Relaxed structures: ZrSSe on phosphorene

In the stack, the two sheets are strained by up to about 3% to share a cell.

The stack (P48S15Se15Zr15), relaxed in r2SCAN+rVV10:
93
Lattice="9.8626 0 0 3.4054 18.3359 0 0 0 22.5124" pbc="T T F"
P 3.294 0.416 6.994
P 6.582 0.416 7
P 9.869 0.414 7.002
P 1.652 1.88 7.003
P 4.94 1.878 7.005
P 8.227 1.879 6.999
P 3.323 4.998 6.995
P 6.609 4.999 6.988
P 9.898 4.999 7.003
P 1.681 6.462 7.003
P 4.968 6.462 6.998
P 8.256 6.461 7
P 3.354 9.584 7.005
P 6.642 9.582 6.993
P 9.928 9.584 6.996
P 5 11.046 6.998
P 8.286 11.047 6.989
P 11.574 11.047 7.002
P 3.382 14.166 7.002
P 6.671 14.166 7.002
P 9.958 14.165 7
P 5.029 15.629 7.005
P 8.317 15.628 6.992
P 11.603 15.63 6.994
P 1.666 2.704 9.092
P 4.952 2.709 9.091
P 8.235 2.704 9.084
P 3.311 4.18 9.083
P 6.598 4.174 9.069
P 9.883 4.17 9.09
P 1.692 7.288 9.09
P 4.985 7.287 9.085
P 8.266 7.285 9.087
P 3.34 8.755 9.094
P 6.626 8.761 9.08
P 9.91 8.752 9.082
P 5.015 11.877 9.083
P 8.302 11.868 9.073
P 11.586 11.872 9.091
P 3.371 13.342 9.091
P 6.662 13.342 9.09
P 9.943 13.343 9.089
P 11.614 16.449 9.079
P 5.041 16.459 9.092
P 8.326 16.457 9.074
P 3.396 17.925 9.09
P 6.69 17.927 9.077
P 9.975 17.918 9.084
Se 5.939 0.984 12.499
Se 9.458 2.205 12.5
Se 3.107 3.425 12.506
Se 6.621 4.652 12.508
Se 10.135 5.875 12.497
Se 3.785 7.093 12.501
Se 7.303 8.316 12.507
Se 10.819 9.541 12.5
Se 4.467 10.757 12.5
Se 7.981 11.985 12.51
Se 11.498 13.208 12.503
Se 5.148 14.428 12.496
Se 8.667 15.646 12.505
Se 12.179 16.875 12.508
Se 5.827 18.097 12.504
Zr 0.31 0.17 14.128
Zr 3.826 1.389 14.125
Zr 7.338 2.612 14.124
Zr 0.99 3.836 14.126
Zr 4.506 5.06 14.127
Zr 8.023 6.278 14.126
Zr 1.67 7.502 14.124
Zr 5.184 8.725 14.126
Zr 8.703 9.947 14.128
Zr 2.356 11.166 14.124
Zr 5.867 12.394 14.126
Zr 9.382 13.615 14.129
Zr 3.037 14.836 14.126
Zr 6.549 16.057 14.123
Zr 10.062 17.283 14.125
S 8.059 0.581 15.514
S 1.711 1.803 15.513
S 5.223 3.027 15.513
S 8.741 4.245 15.514
S 2.391 5.471 15.513
S 5.904 6.694 15.513
S 9.418 7.915 15.514
S 3.072 9.134 15.515
S 6.585 10.361 15.512
S 10.102 11.583 15.513
S 3.751 12.805 15.513
S 7.266 14.028 15.516
S 10.783 15.25 15.512
S 4.434 16.471 15.513
S 7.949 17.693 15.512
